Relaxed surfaces of BeSi3Ir2Pt6 (F-43m)

Miller indices refer to the conventional cell with roughly a = 11.2 Å. A slab's termination, or an adsorbate's site, needn't be the most stable one. Unless it was free, the lattice is the bulk crystal's, which may come from another functional.

A (111) slab (4 Be, 8 Ir, 24 Pt and 12 Si atoms), relaxed in r2SCAN with the first 24 atoms held:
48
Lattice="7.935 0 0 -3.9675 6.8719 0 0 0 25.7248" pbc="T T F"
Pt 0 0 10.399
Ir 3.967 0.016 10.422
Ir 1.997 3.428 10.422
Ir 5.938 3.428 10.422
Si 0 2.327 11.2
Be 3.967 2.291 11.226
Si -1.952 5.708 11.2
Si 1.952 5.708 11.2
Pt 2.003 1.157 12.028
Pt 5.932 1.157 12.028
Pt 3.967 4.559 12.028
Pt 0 4.581 12.086
Ir 3.967 2.291 13.639
Pt 0 2.306 13.661
Pt -1.97 5.719 13.661
Pt 1.97 5.719 13.661
Si 2.016 1.164 14.491
Si 5.919 1.164 14.491
Si 3.967 4.544 14.491
Be 0 4.581 14.465
Pt 0 0 15.299
Pt -1.943 3.46 15.259
Pt 1.943 3.46 15.259
Pt 0 6.825 15.259
Pt 1.979 1.142 7.265
Pt 5.956 1.142 7.265
Ir 0 4.581 7.254
Pt 3.967 4.587 7.265
Be 0 0 7.983
Si -1.961 3.449 7.979
Si 1.961 3.449 7.979
Si 0 6.846 7.979
Pt 0 2.242 8.788
Pt 3.967 2.291 8.848
Pt -2.026 5.751 8.788
Pt 2.026 5.751 8.788
Ir 1.97 1.137 16.889
Ir 5.965 1.137 16.889
Pt 0 4.581 16.864
Ir 3.967 4.597 16.889
Be 0 0 17.651
Si 3.967 0.031 17.718
Si 2.01 3.421 17.718
Si 5.925 3.421 17.718
Pt 0 2.275 18.407
Pt -1.998 5.735 18.407
Pt 1.998 5.735 18.407
Pt 3.967 2.291 18.474

A (100) slab (4 Be, 8 Ir, 24 Pt and 12 Si atoms), relaxed in r2SCAN with the first 20 atoms held:
48
Lattice="7.935 0 0 0 7.935 0 0 0 25.4967" pbc="T T F"
Pt 1.97 0 11.378
Pt 5.965 0 11.378
Pt 0 1.943 11.397
Pt 3.967 2.003 11.382
Ir 1.997 3.967 11.378
Ir 5.938 3.967 11.378
Pt 3.967 5.932 11.382
Pt 0 5.992 11.397
Si 0 3.967 12.726
Be 0 0 12.771
Si 3.967 0 12.816
Be 3.967 3.967 12.771
Pt 1.943 0 14.145
Pt 5.992 0 14.145
Pt 0 1.97 14.164
Ir 3.967 1.997 14.164
Pt 2.003 3.967 14.16
Pt 5.932 3.967 14.16
Ir 3.967 5.938 14.164
Pt 0 5.965 14.164
Si 0 3.967 7.261
Be 3.967 3.967 7.48
Be 0 0 7.646
Ir 0 2.009 8.539
Pt 3.967 1.962 8.536
Pt 2.01 3.967 8.457
Pt 5.925 3.967 8.457
Ir 0 5.926 8.539
Pt 3.967 5.973 8.536
Pt 2.03 0 8.601
Pt 5.905 0 8.601
Si 1.969 2.036 9.932
Si 5.966 2.036 9.932
Si 1.969 5.899 9.932
Si 5.966 5.899 9.932
Si 2.035 1.954 15.61
Si 5.9 1.954 15.61
Si 2.035 5.981 15.61
Si 5.9 5.981 15.61
Pt 0 2.003 16.914
Pt 1.939 3.967 16.935
Pt 5.996 3.967 16.935
Pt 0 5.932 16.914
Ir 1.889 0 16.988
Ir 6.046 0 16.988
Pt 3.967 2.108 17.048
Pt 3.967 5.827 17.048
Si 3.967 0 17.997

A (110) slab (6 Be, 12 Ir, 36 Pt and 18 Si atoms), relaxed in r2SCAN with the first 24 atoms held:
72
Lattice="7.935 0 0 0 11.2217 0 0 0 24.2797" pbc="T T F"
Be 3.967 0 11.127
Pt 1.997 1.393 11.127
Pt 5.937 1.393 11.127
Pt 2.003 4.222 11.127
Pt 5.932 4.222 11.127
Be 3.967 5.611 11.127
Si 0 5.656 11.127
Ir 1.997 7.004 11.127
Ir 5.938 7.004 11.127
Pt 2.025 9.848 11.127
Pt 5.91 9.848 11.127
Si 0 11.177 11.127
Pt 0 1.389 13.131
Pt 3.967 1.374 13.07
Si 2.016 2.805 13.143
Si 5.919 2.805 13.143
Pt 0 4.218 13.125
Ir 3.967 4.218 13.098
Pt 3.967 7 13.092
Si 1.952 8.416 13.079
Si 5.983 8.416 13.079
Ir 0 9.829 13.125
Pt 3.967 9.829 13.097
Pt 0 6.985 13.152
Si 3.967 0.083 7.123
Pt 1.971 4.206 7.146
Pt 5.964 4.206 7.146
Ir 1.999 1.464 7.221
Ir 5.936 1.464 7.221
Be 0 5.615 7.209
Si 3.967 5.589 7.182
Pt 1.992 6.998 7.193
Pt 5.943 6.998 7.193
Pt 1.986 9.877 7.223
Pt 5.948 9.877 7.223
Be 0 0.039 7.301
Si 2.019 2.817 9.124
Si 5.916 2.817 9.124
Pt 0 4.215 9.125
Pt 0 6.992 9.107
Pt 0 1.4 9.159
Pt 3.967 1.362 9.211
Ir 3.967 4.214 9.166
Pt 3.967 7.007 9.202
Si 1.952 8.419 9.151
Si 5.983 8.419 9.151
Ir 0 9.823 9.15
Pt 3.967 9.825 9.182
Be 0 0.012 15.076
Si 3.967 0.046 15.104
Ir 1.972 1.395 15.08
Ir 5.963 1.395 15.08
Pt 1.947 4.241 15.081
Pt 5.987 4.241 15.081
Be 0 5.611 15.121
Si 3.967 5.577 15.092
Pt 1.966 7.005 15.089
Pt 5.969 7.005 15.089
Pt 1.954 9.838 15.069
Pt 5.981 9.838 15.069
Pt 0 1.361 17.017
Pt 0 4.219 17.034
Ir 3.967 4.239 17.042
Pt 0 7 17.03
Pt 3.967 7.052 17.047
Pt 3.967 9.803 17.036
Ir 0 9.89 17.024
Pt 3.967 1.429 17.072
Si 1.994 2.817 17.054
Si 5.941 2.817 17.054
Si 1.917 8.467 17.101
Si 6.017 8.467 17.101

A (331) slab (8 Be, 16 Ir, 48 Pt and 24 Si atoms), relaxed in r2SCAN with the first 36 atoms held:
96
Lattice="7.935 0 0 3.9675 17.2938 0 0 0 25.3057" pbc="T T F"
Ir 1.997 7.727 11.022
Ir 5.938 7.727 11.022
Ir 3.967 16.39 11.004
Pt 7.935 16.396 11.031
Be 3.967 6.371 11.341
Si 7.935 6.415 11.331
Si 5.919 15.026 11.372
Si 9.951 15.026 11.372
Pt 3.967 13.615 11.63
Pt 2.003 5.02 11.66
Pt 5.932 5.02 11.66
Pt 7.935 13.644 11.685
Pt 1.997 2.266 12.309
Pt 5.937 2.266 12.309
Pt 3.967 10.929 12.291
Ir 7.935 10.935 12.318
Be 3.967 0.91 12.628
Si 7.935 0.866 12.639
Si 5.983 9.55 12.597
Si 9.887 9.55 12.597
Pt 3.967 8.174 12.934
Pt 5.992 16.867 12.944
Pt 9.878 16.867 12.944
Pt 7.935 8.173 12.997
Ir 3.967 5.467 13.578
Pt 7.935 5.474 13.605
Ir 5.965 14.099 13.596
Ir 9.905 14.099 13.596
Si 2.016 4.103 13.947
Si 5.919 4.103 13.947
Be 7.935 12.743 13.916
Si 3.967 12.787 13.905
Pt 3.967 2.693 14.204
Pt 5.971 11.391 14.234
Pt 9.899 11.391 14.234
Pt 7.935 2.722 14.26
Pt 1.982 6.729 7.288
Pt 5.954 6.728 7.288
Si 3.968 5.407 7.538
Be 7.935 5.452 7.576
Pt 1.973 4.022 7.817
Pt 5.962 4.022 7.817
Ir 1.997 1.411 8.484
Ir 5.939 1.411 8.484
Pt 3.968 9.956 8.547
Ir 7.935 9.982 8.526
Si 3.968 0.058 8.699
Si 5.978 8.657 8.77
Si 9.892 8.658 8.769
Be 7.936 0.054 8.883
Pt 7.935 7.244 9.086
Pt 5.957 15.986 9.137
Pt 9.913 15.986 9.137
Pt 3.968 7.252 9.167
Pt 7.935 4.532 9.734
Ir 3.968 4.535 9.778
Pt 5.945 13.221 9.763
Pt 9.925 13.221 9.763
Si 2.017 3.165 10.049
Si 5.919 3.165 10.049
Be 3.968 11.837 10.021
Si 7.935 11.827 10.023
Pt 3.968 1.783 10.448
Pt 7.935 1.807 10.388
Pt 5.914 10.525 10.373
Pt 9.956 10.525 10.373
Pt 5.968 8.653 14.881
Pt 9.902 8.653 14.881
Ir 3.967 17.287 14.878
Pt 7.935 17.274 14.867
Si 3.967 7.272 15.189
Be 7.935 7.316 15.21
Si 5.936 15.906 15.229
Si 9.934 15.906 15.229
Pt 1.948 5.968 15.485
Pt 5.987 5.968 15.484
Pt 7.935 14.493 15.475
Pt 3.967 14.562 15.521
Ir 1.968 3.193 16.142
Ir 5.967 3.194 16.142
Pt 3.968 11.814 16.146
Ir 7.935 11.885 16.115
Be 7.935 1.861 16.442
Si 3.968 1.861 16.517
Si 6.01 10.533 16.52
Si 9.86 10.533 16.52
Pt 1.96 0.524 16.703
Pt 5.975 0.525 16.703
Pt 3.967 9.147 16.797
Pt 7.935 9.105 16.78
Ir 3.967 6.46 17.389
Pt 7.935 6.467 17.376
Si 1.999 5.053 17.72
Si 5.936 5.053 17.72
Pt 3.967 3.734 18.004
Pt 7.935 3.742 17.96
